Relaxed surfaces of NiZnAl4 (P4/mcc)

Miller indices refer to the conventional cell with roughly a = 6.0 Å, c = 4.9 Å. A slab's termination, or an adsorbate's site, needn't be the most stable one. Unless it was free, the lattice is the bulk crystal's, which may come from another functional.

A (100) slab (32 Al, 8 Ni and 8 Zn atoms), relaxed in r2SCAN:
48
Lattice="4.8217 0 0 0 12.1122 0 0 0 26.0922" pbc="T T F"
Zn 1.205 9.084 7.212
Zn 3.616 9.084 7.212
Al 0 6.743 8.035
Al 2.411 11.425 8.035
Al 0 1.125 8.185
Al 2.411 4.932 8.185
Al 2.411 2.085 9.06
Al 0 3.971 9.06
Al 2.411 7.863 9.186
Al 0 10.305 9.186
Ni 1.215 0.074 10.046
Ni 3.607 0.074 10.046
Ni 1.196 5.982 10.046
Ni 3.626 5.982 10.046
Al 0 7.996 10.763
Al 2.411 10.172 10.763
Al 0 2.007 10.91
Al 2.411 4.049 10.91
Al 2.411 0.869 12.004
Al 0 5.187 12.004
Al 2.411 6.868 11.966
Al 0 11.3 11.966
Zn 1.205 9.084 12.97
Zn 3.616 9.084 12.97
Zn 1.205 3.028 13.122
Zn 3.616 3.028 13.122
Al 0 0.812 14.127
Al 2.411 5.244 14.127
Al 0 6.925 14.089
Al 2.411 11.243 14.089
Al 2.411 8.063 15.182
Al 0 10.105 15.182
Al 2.411 1.94 15.33
Al 0 4.116 15.33
Ni 1.196 6.13 16.046
Ni 3.626 6.13 16.046
Ni 1.215 12.038 16.046
Ni 3.607 12.038 16.046
Al 0 1.807 16.906
Al 2.411 4.249 16.906
Al 0 8.141 17.032
Al 2.411 10.028 17.032
Al 2.411 7.181 17.907
Al 0 10.988 17.907
Al 2.411 0.687 18.057
Al 0 5.369 18.057
Zn 1.205 3.028 18.88
Zn 3.616 3.028 18.88

A (100) slab (16 Al, 4 Ni and 4 Zn atoms), relaxed in r2SCAN with the first 8 atoms held:
24
Lattice="4.8217 0 0 0 6.0561 0 0 0 25.0335" pbc="T T F"
Al 0 1.969 10.86
Al 2.411 4.087 10.86
Al 2.411 0.842 11.987
Al 0 5.215 11.987
Zn 1.205 3.028 13.046
Zn 3.616 3.028 13.046
Al 0 0.842 14.105
Al 2.411 5.215 14.105
Zn 1.205 3.028 6.994
Zn 3.616 3.028 6.994
Al 0 0.994 8.163
Al 2.411 5.062 8.163
Al 2.411 1.968 9.18
Al 0 4.088 9.18
Ni 1.205 0 10.022
Ni 3.616 0 10.022
Al 2.411 1.908 15.097
Al 0 4.148 15.097
Ni 1.205 0 16.103
Ni 3.616 0 16.103
Al 0 2.051 16.831
Al 2.411 4.005 16.831
Al 2.411 1.371 17.73
Al 0 4.685 17.73

A (110) slab (24 Al, 6 Ni and 6 Zn atoms), relaxed in r2SCAN:
36
Lattice="4.8217 0 0 0 8.5646 0 0 0 26.5198" pbc="T T F"
Al 2.411 0.669 7.046
Al 0 7.896 7.046
Al 0 1.954 8.172
Al 2.411 6.611 8.172
Zn 1.205 4.282 8.779
Zn 3.616 4.282 8.779
Ni 1.205 0 9.098
Ni 3.616 0 9.098
Al 2.411 2.046 9.764
Al 0 6.519 9.764
Al 0 0.856 11.005
Al 2.411 7.709 11.005
Al 0 3.564 11.232
Al 2.411 5.001 11.232
Al 2.411 2.302 12.469
Al 0 6.262 12.469
Zn 1.205 0 13.26
Zn 3.616 0 13.26
Ni 1.205 4.282 13.26
Ni 3.616 4.282 13.26
Al 0 2.302 14.051
Al 2.411 6.262 14.051
Al 2.411 3.564 15.288
Al 0 5.001 15.288
Al 2.411 0.856 15.515
Al 0 7.709 15.515
Al 0 2.046 16.755
Al 2.411 6.519 16.755
Ni 1.205 0 17.421
Ni 3.616 0 17.421
Zn 1.205 4.282 17.741
Zn 3.616 4.282 17.741
Al 2.411 1.954 18.348
Al 0 6.611 18.348
Al 0 0.669 19.474
Al 2.411 7.896 19.474

A (101) slab (24 Al, 6 Ni and 6 Zn atoms), relaxed in r2SCAN:
36
Lattice="6.0561 0 0 0 7.7411 0 0 0 24.2481" pbc="T T F"
Al 4.426 6.602 7.108
Al 1.264 2.597 7.201
Zn 3.028 4.459 7.213
Ni 6.005 0.563 7.493
Al 0.969 6.126 7.738
Al 4.06 2.013 7.865
Al 1.917 0.683 8.948
Al 5.214 4.46 8.933
Ni 6.047 2.212 9.287
Zn 3.048 6.015 9.324
Al 5.177 7.672 9.629
Al 1.949 3.642 9.709
Al 4.088 2.343 10.755
Al 0.851 6.021 10.909
Ni 6.047 3.757 11.167
Zn 3.014 7.6 11.204
Al 0.834 1.473 11.466
Al 4.104 5.159 11.609
Al 1.952 3.851 12.639
Al 5.222 7.537 12.782
Zn 3.042 1.41 13.044
Ni 0.009 5.253 13.081
Al 5.205 2.989 13.339
Al 1.968 6.667 13.493
Al 4.107 5.368 14.54
Al 0.879 1.338 14.619
Zn 3.009 2.995 14.924
Ni 0.009 6.798 14.961
Al 4.139 0.586 15.3
Al 0.842 4.55 15.315
Al 1.996 6.997 16.383
Al 5.087 2.884 16.51
Ni 0.051 0.705 16.755
Zn 3.028 4.551 17.036
Al 4.792 6.413 17.047
Al 1.63 2.408 17.14

A (210) slab (32 Al, 8 Ni and 8 Zn atoms), relaxed in r2SCAN with the first 18 atoms held:
48
Lattice="4.8217 0 0 0 13.5418 0 0 0 26.3807" pbc="T T F"
Al 0 10.961 11.266
Al 0 7.555 11.708
Ni 1.205 5.417 11.836
Ni 3.616 5.417 11.836
Al 0 3.279 11.964
Al 0 13.414 12.407
Al 2.411 1.385 12.911
Al 2.411 7.05 13.221
Zn 1.205 9.479 13.19
Zn 3.616 9.479 13.19
Al 2.411 11.908 13.159
Al 2.411 4.032 13.47
Al 0 5.545 13.974
Al 0 2.138 14.417
Ni 1.205 0 14.545
Ni 3.616 0 14.545
Al 0 11.404 14.673
Al 0 7.997 15.115
Al 0 10.828 7.058
Al 2.411 12.152 7.503
Al 2.411 9.277 7.737
Zn 1.211 6.879 7.806
Zn 3.611 6.879 7.806
Al 0 12.973 8.97
Ni 1.209 10.844 9.208
Ni 3.613 10.844 9.208
Al 0 8.744 9.269
Al 0 5.515 9.718
Al 2.411 6.782 10.217
Zn 1.2 1.384 10.344
Zn 3.622 1.384 10.344
Al 2.411 12.517 10.529
Al 2.411 3.682 10.646
Al 2.411 9.441 10.776
Al 2.411 9.557 15.57
Al 2.411 1.7 15.804
Al 2.411 6.47 15.889
Zn 1.202 4.052 16.033
Zn 3.62 4.052 16.033
Al 2.411 12.175 16.317
Al 0 13.38 16.663
Ni 1.202 8.192 17.14
Ni 3.619 8.192 17.14
Al 0 10.425 17.17
Al 0 6.073 17.417
Al 2.411 9.947 18.43
Al 2.411 7.095 18.95
Al 0 8.468 19.278
